Relaxed structures: Cmmm Ta5B6(010) on Cmcm NbB(010)

1 cell of Ta5B6(010) on 1 of NbB(010), with [100] along [001]; the film is strained by +0.8% and +0.3% in the plane and −0.1% along its normal. The learned potential PET-MAD placed the film on the substrate, for up to three pairs of terminations. DFT then relaxed up to 6 Å on each side of the interface, with the rest of the substrate held and the rest of the film rigid, and the same atoms of each slab alone.

The interface (18 B, 6 Nb and 10 Ta atoms), relaxed in r2SCAN+rVV10:
34
Lattice="3.1642 0 0 0 3.2922 0 0 0 48" pbc="T T F"
Nb 0.788 3.291 6.838
B 2.37 1.641 7.575
B 0.789 1.645 8.559
Nb 2.374 3.29 9.319
Nb 0.791 1.647 11.136
B 2.373 0 11.89
B 0.791 0 12.916
Nb 2.373 1.646 13.657
Nb 0.792 0 15.523
B 2.374 1.646 16.32
B 0.792 1.646 17.206
Nb 2.375 0 18.157
B 0.793 3.292 19.911
Ta 2.376 1.646 20.8
B 0.794 3.292 21.649
B 2.376 3.292 22.637
Ta 0.794 1.646 23.387
Ta 2.377 3.292 25.182
B 0.794 1.645 25.907
B 2.376 1.645 26.971
Ta 0.794 3.292 27.697
Ta 2.377 1.645 29.501
B 0.794 3.292 30.217
B 2.376 3.292 31.191
Ta 0.794 1.645 32.085
B 2.376 3.292 32.978
B 0.794 3.292 33.953
Ta 2.377 1.645 34.668
Ta 0.794 3.289 36.469
B 2.376 1.643 37.18
B 0.794 1.642 38.268
Ta 2.377 3.288 38.938
Ta 0.798 1.643 40.842
B 2.38 3.289 41.213

The strained slab of Cmmm Ta5B6(010) alone (12 B and 10 Ta atoms), relaxed in r2SCAN+rVV10:
22
Lattice="3.1642 0 0 0 3.2922 0 0 0 34.56" pbc="T T F"
B 0.803 3.291 6.665
Ta 2.385 1.645 7.402
B 0.803 3.291 8.371
B 2.385 3.291 9.331
Ta 0.803 1.645 10.058
Ta 2.385 3.291 11.857
B 0.803 1.645 12.583
B 2.385 1.645 13.647
Ta 0.803 3.291 14.372
Ta 2.385 1.645 16.177
B 0.803 3.291 16.892
B 2.385 3.291 17.867
Ta 0.803 1.645 18.76
B 2.385 3.291 19.654
B 0.803 3.291 20.628
Ta 2.385 1.645 21.344
Ta 0.803 3.289 23.144
B 2.385 1.643 23.856
B 0.803 1.642 24.943
Ta 2.386 3.288 25.614
Ta 0.806 1.642 27.518
B 2.388 3.288 27.889

The interface (18 B, 6 Nb and 10 Ta atoms), relaxed in r2SCAN+rVV10:
34
Lattice="3.1642 0 0 0 3.2922 0 0 0 48" pbc="T T F"
Nb 0.788 3.291 6.957
B 2.37 1.641 7.694
B 0.789 1.645 8.678
Nb 2.374 3.29 9.438
Nb 0.791 1.647 11.255
B 2.373 0 12.009
B 0.791 0 13.035
Nb 2.373 1.646 13.786
Nb 0.789 0 15.615
B 2.37 1.646 16.368
B 0.788 1.646 17.42
Nb 2.37 0 18.136
Ta 0.783 1.646 20.332
B 2.365 3.292 20.293
Ta 2.362 3.292 22.457
B 0.78 1.645 23.12
B 2.361 1.645 24.119
Ta 0.779 3.292 25.027
B 2.361 1.645 25.913
B 0.779 1.645 26.887
Ta 2.361 3.292 27.603
Ta 0.779 1.645 29.407
B 2.361 3.292 30.132
B 0.779 3.292 31.196
Ta 2.361 1.645 31.922
Ta 0.779 3.292 33.726
B 2.361 1.645 34.442
B 0.779 1.645 35.416
Ta 2.361 3.292 36.31
B 0.779 1.645 37.186
B 2.362 1.645 38.199
Ta 0.781 3.291 38.85
Ta 2.365 1.644 40.748
B 0.783 3.29 41.123

The strained slab of Cmmm Ta5B6(010) alone (12 B and 10 Ta atoms), relaxed in r2SCAN+rVV10:
22
Lattice="3.1642 0 0 0 3.2922 0 0 0 34.56" pbc="T T F"
B 2.35 3.292 6.733
Ta 0.768 1.645 7.144
Ta 2.35 3.292 9.066
B 0.768 1.645 9.718
B 2.35 1.645 10.731
Ta 0.767 3.292 11.635
B 2.349 1.646 12.523
B 0.767 1.646 13.497
Ta 2.35 3.292 14.213
Ta 0.767 1.646 16.017
B 2.349 3.292 16.742
B 0.767 3.292 17.806
Ta 2.35 1.646 18.532
Ta 0.768 3.292 20.336
B 2.35 1.646 21.052
B 0.767 1.646 22.026
Ta 2.35 3.292 22.92
B 0.768 1.645 23.796
B 2.351 1.645 24.808
Ta 0.77 3.291 25.46
Ta 2.354 1.644 27.358
B 0.772 3.29 27.733

The interface (18 B, 6 Nb and 10 Ta atoms), relaxed in r2SCAN+rVV10:
34
Lattice="3.1642 0 0 0 3.2922 0 0 0 48" pbc="T T F"
Nb 0.788 3.291 6.795
B 2.37 1.641 7.532
B 0.789 1.645 8.516
Nb 2.374 3.29 9.276
Nb 0.791 1.647 11.093
B 2.373 0 11.847
B 0.791 0 12.873
Nb 2.373 1.646 13.624
Nb 0.791 3.292 15.451
B 2.373 1.645 16.203
B 0.791 1.645 17.254
Nb 2.373 3.291 17.974
B 2.372 3.29 20.126
Ta 0.79 1.644 20.185
Ta 2.371 3.289 22.294
B 0.789 1.643 22.947
B 2.371 1.643 24.061
Ta 0.789 3.289 24.777
Ta 2.371 1.643 26.583
B 0.789 3.289 27.299
B 2.371 3.289 28.273
Ta 0.789 1.643 29.167
B 2.371 3.289 30.061
B 0.788 3.289 31.035
Ta 2.371 1.643 31.751
Ta 0.789 3.289 33.555
B 2.371 1.643 34.281
B 0.789 1.643 35.344
Ta 2.371 3.289 36.07
Ta 0.788 1.641 37.878
B 2.368 3.287 38.596
B 0.786 3.285 39.552
Ta 2.369 1.638 40.525
B 0.79 3.288 41.26

The strained slab of Cmmm Ta5B6(010) alone (12 B and 10 Ta atoms), relaxed in r2SCAN+rVV10:
22
Lattice="3.1642 0 0 0 3.2922 0 0 0 34.56" pbc="T T F"
B 2.369 3.286 6.591
Ta 0.787 1.64 7.016
Ta 2.369 3.287 8.93
B 0.787 1.641 9.57
B 2.369 1.641 10.693
Ta 0.787 3.287 11.405
Ta 2.369 1.641 13.214
B 0.786 3.287 13.93
B 2.369 3.287 14.904
Ta 0.786 1.64 15.798
B 2.369 3.287 16.692
B 0.786 3.287 17.666
Ta 2.369 1.641 18.382
Ta 0.786 3.287 20.186
B 2.369 1.641 20.911
B 0.786 1.641 21.975
Ta 2.369 3.287 22.701
Ta 0.786 1.639 24.509
B 2.366 3.285 25.227
B 0.784 3.283 26.183
Ta 2.367 1.636 27.156
B 0.788 3.286 27.891
